Relaxed structures from a DFT study of these cases:
- a (001) superlattice of rutile TiO2 and SnO2; 1 and 1 cation planes in turn, stress-free
- rutile SnO2; stress-free

They can include metastable forms, forms that only their symmetry keeps from distorting, and reference structures, such as a clean host or a free molecule. Many lattices were held, and may come from another functional. Learned potentials proposed many of the starting structures, and made any amorphous part.

A crystal, started in the rutile structure (SnTiO4), relaxed in PBEsol with the lattice free:
{"group": "Cmm2", "cell": {"a": 6.612, "b": 6.669, "c": 3.077}, "sites": [["O", "4d", 0.2039, 0, 0.0062], ["O", "4e", 0, 0.3128, 0.5068], ["Sn", "2a", 0, 0, 0.5055], ["Ti", "2b", 0, 0.5, 0.961]]}

A crystal, started in the rutile structure (SnTiO4), relaxed in r2SCAN+rVV10 with the lattice free:
{"group": "Cmm2", "cell": {"a": 6.592, "b": 6.639, "c": 3.076}, "sites": [["O", "4d", 0.2034, 0, 0.005], ["O", "4e", 0, 0.3122, 0.5051], ["Sn", "2a", 0, 0, 0.5044], ["Ti", "2b", 0, 0.5, 0.9682]]}

A crystal, started in the rutile structure (SnTiO4), relaxed in LDA with the lattice free:
{"group": "Cmm2", "cell": {"a": 6.563, "b": 6.598, "c": 3.051}, "sites": [["O", "4d", 0.2043, 0, 0.0042], ["O", "4e", 0, 0.313, 0.5038], ["Sn", "2a", 0, 0, 0.5035], ["Ti", "2b", 0, 0.5, 0.9732]]}
